Relaxed structures from a DFT study of CHCHC(O)CHCHC adsorbed on Mo(110)

They can include metastable forms and reference structures, such as a clean host or a free molecule. Learned potentials proposed many of the starting structures, and made any amorphous part.

A slab (C6H4Mo64O), relaxed in rev-vdW-DF2 with the first 32 atoms held:
75
Lattice="10.9074 0 0 -3.6358 10.2836 0 0 0 22.5" pbc="T T F"
Mo 0 0 6
Mo 2.727 0 6
Mo 5.454 0 6
Mo 8.181 0 6
Mo -0.909 2.571 6
Mo 1.818 2.571 6
Mo 4.545 2.571 6
Mo 7.272 2.571 6
Mo -1.818 5.142 6
Mo 0.909 5.142 6
Mo 3.636 5.142 6
Mo 6.363 5.142 6
Mo -2.727 7.713 6
Mo 0 7.713 6
Mo 2.727 7.713 6
Mo 5.454 7.713 6
Mo 0.909 1.285 8.226
Mo 3.636 1.285 8.226
Mo 6.363 1.285 8.226
Mo 9.089 1.285 8.226
Mo 0 3.856 8.226
Mo 2.727 3.856 8.226
Mo 5.454 3.856 8.226
Mo 8.181 3.856 8.226
Mo -0.909 6.427 8.226
Mo 1.818 6.427 8.226
Mo 4.545 6.427 8.226
Mo 7.272 6.427 8.226
Mo -1.818 8.998 8.226
Mo 0.909 8.998 8.226
Mo 3.636 8.998 8.226
Mo 6.363 8.998 8.226
Mo 8.189 0.03 10.439
Mo 1.819 2.54 10.429
Mo 7.284 2.585 10.437
Mo 0.002 7.685 10.435
Mo 5.465 7.73 10.43
Mo 8.18 7.71 10.438
Mo -0.905 2.568 10.468
Mo 4.542 2.566 10.502
Mo 0.905 5.103 10.451
Mo 3.615 5.143 10.479
Mo 6.346 5.144 10.47
Mo 9.084 5.133 10.457
Mo 2.724 7.705 10.523
Mo -3.628 10.279 10.456
Mo -0.897 10.282 10.464
Mo 1.833 10.274 10.503
Mo 0.947 1.295 12.596
Mo 9.124 1.295 12.57
Mo 5.524 3.8 12.623
Mo 8.142 3.813 12.597
Mo 0.024 3.855 12.572
Mo -0.976 6.397 12.57
Mo 7.287 6.427 12.61
Mo -1.807 8.985 12.605
Mo 6.384 8.993 12.576
Mo 6.342 1.243 12.685
Mo 3.626 1.315 12.661
Mo 2.765 3.911 12.72
Mo 1.745 6.41 12.68
Mo 4.637 6.407 12.693
Mo 0.718 8.956 12.718
Mo 3.772 8.998 12.673
C 3.173 5.464 14.018
C 4.989 0.288 14.148
O 1.56 7.851 14.291
C 2.726 8.503 14.612
C 2.65 9.97 14.58
C 3.971 6.274 14.876
C 3.892 7.728 14.909
H 4.397 0.768 14.957
H 6.9 0.199 15.336
H 4.688 8.241 15.455
H 4.699 5.824 15.562

A slab (C6H4Mo64O), relaxed in rev-vdW-DF2 with the first 32 atoms held:
75
Lattice="10.9074 0 0 -3.6358 10.2836 0 0 0 22.5" pbc="T T F"
Mo 0 0 6
Mo 2.727 0 6
Mo 5.454 0 6
Mo 8.181 0 6
Mo -0.909 2.571 6
Mo 1.818 2.571 6
Mo 4.545 2.571 6
Mo 7.272 2.571 6
Mo -1.818 5.142 6
Mo 0.909 5.142 6
Mo 3.636 5.142 6
Mo 6.363 5.142 6
Mo -2.727 7.713 6
Mo 0 7.713 6
Mo 2.727 7.713 6
Mo 5.454 7.713 6
Mo 0.909 1.285 8.226
Mo 3.636 1.285 8.226
Mo 6.363 1.285 8.226
Mo 9.089 1.285 8.226
Mo 0 3.856 8.226
Mo 2.727 3.856 8.226
Mo 5.454 3.856 8.226
Mo 8.181 3.856 8.226
Mo -0.909 6.427 8.226
Mo 1.818 6.427 8.226
Mo 4.545 6.427 8.226
Mo 7.272 6.427 8.226
Mo -1.818 8.998 8.226
Mo 0.909 8.998 8.226
Mo 3.636 8.998 8.226
Mo 6.363 8.998 8.226
Mo 8.204 0.033 10.423
Mo 1.813 2.531 10.434
Mo 0.908 5.104 10.43
Mo 9.079 5.147 10.447
Mo 6.359 5.16 10.447
Mo -2.713 7.719 10.45
Mo 5.468 7.742 10.438
Mo 4.524 2.572 10.491
Mo 7.246 2.59 10.472
Mo 9.988 2.568 10.459
Mo 3.633 5.128 10.533
Mo 0.015 7.703 10.47
Mo 2.736 7.703 10.488
Mo -3.63 10.277 10.459
Mo -0.89 10.26 10.458
Mo 1.819 10.275 10.471
Mo 6.431 1.242 12.581
Mo 0.913 1.262 12.563
Mo 9.089 1.268 12.59
Mo -0.065 3.82 12.568
Mo 8.133 3.861 12.602
Mo -0.891 6.406 12.582
Mo 7.262 6.439 12.606
Mo -1.798 8.993 12.608
Mo 3.645 9.038 12.61
Mo 6.42 9.02 12.58
Mo 3.701 1.29 12.687
Mo 2.589 3.745 12.67
Mo 1.717 6.371 12.692
Mo 4.752 6.488 12.738
Mo 0.921 9.008 12.719
Mo 5.475 3.853 12.753
C 2.331 7.957 13.934
C 3.992 2.892 14.169
O 2.516 5.147 14.234
H 4.081 1.905 14.722
C 3.799 5.289 14.698
C 3.516 7.824 14.727
C 4.526 4.039 14.86
C 4.252 6.593 15.002
H 3.866 8.673 15.335
H 5.168 6.679 15.591
H 5.258 3.956 15.672

A slab (C6H4Mo64O), relaxed in rev-vdW-DF2 with the first 32 atoms held:
75
Lattice="10.9074 0 0 -3.6358 10.2836 0 0 0 22.5" pbc="T T F"
Mo 0 0 6
Mo 2.727 0 6
Mo 5.454 0 6
Mo 8.181 0 6
Mo -0.909 2.571 6
Mo 1.818 2.571 6
Mo 4.545 2.571 6
Mo 7.272 2.571 6
Mo -1.818 5.142 6
Mo 0.909 5.142 6
Mo 3.636 5.142 6
Mo 6.363 5.142 6
Mo -2.727 7.713 6
Mo 0 7.713 6
Mo 2.727 7.713 6
Mo 5.454 7.713 6
Mo 0.909 1.285 8.226
Mo 3.636 1.285 8.226
Mo 6.363 1.285 8.226
Mo 9.089 1.285 8.226
Mo 0 3.856 8.226
Mo 2.727 3.856 8.226
Mo 5.454 3.856 8.226
Mo 8.181 3.856 8.226
Mo -0.909 6.427 8.226
Mo 1.818 6.427 8.226
Mo 4.545 6.427 8.226
Mo 7.272 6.427 8.226
Mo -1.818 8.998 8.226
Mo 0.909 8.998 8.226
Mo 3.636 8.998 8.226
Mo 6.363 8.998 8.226
Mo 8.196 0.013 10.436
Mo 0.909 5.117 10.436
Mo -2.71 7.742 10.418
Mo 5.471 7.739 10.434
Mo 0.007 0.009 10.458
Mo 1.815 2.557 10.457
Mo 4.52 2.563 10.453
Mo 7.257 2.562 10.477
Mo 9.994 2.562 10.462
Mo 3.622 5.139 10.515
Mo 6.355 5.143 10.474
Mo 9.075 5.143 10.458
Mo 0.011 7.706 10.47
Mo 2.745 7.705 10.509
Mo -0.904 10.281 10.461
Mo 1.827 10.271 10.477
Mo 9.067 1.23 12.607
Mo 0.919 1.285 12.587
Mo 3.637 1.297 12.592
Mo 6.365 1.268 12.605
Mo -0.04 3.82 12.582
Mo 2.714 3.834 12.65
Mo 5.456 3.789 12.645
Mo -0.905 6.405 12.585
Mo 7.264 6.416 12.617
Mo -1.818 8.973 12.582
Mo 6.37 9.026 12.554
Mo 8.244 3.792 12.719
Mo 1.643 6.373 12.725
Mo 4.644 6.497 12.75
Mo 0.883 8.998 12.653
Mo 3.593 8.978 12.683
C 7.015 4.8 13.96
C 2.211 8.047 14.16
O 2.39 5.261 14.364
C 4.755 5.201 14.606
C 6.132 5.729 14.628
C 3.539 5.966 14.623
C 3.48 7.425 14.63
H 4.627 4.111 14.816
H 1.615 8.547 14.956
H 6.463 6.418 15.42
H 4.092 7.929 15.393
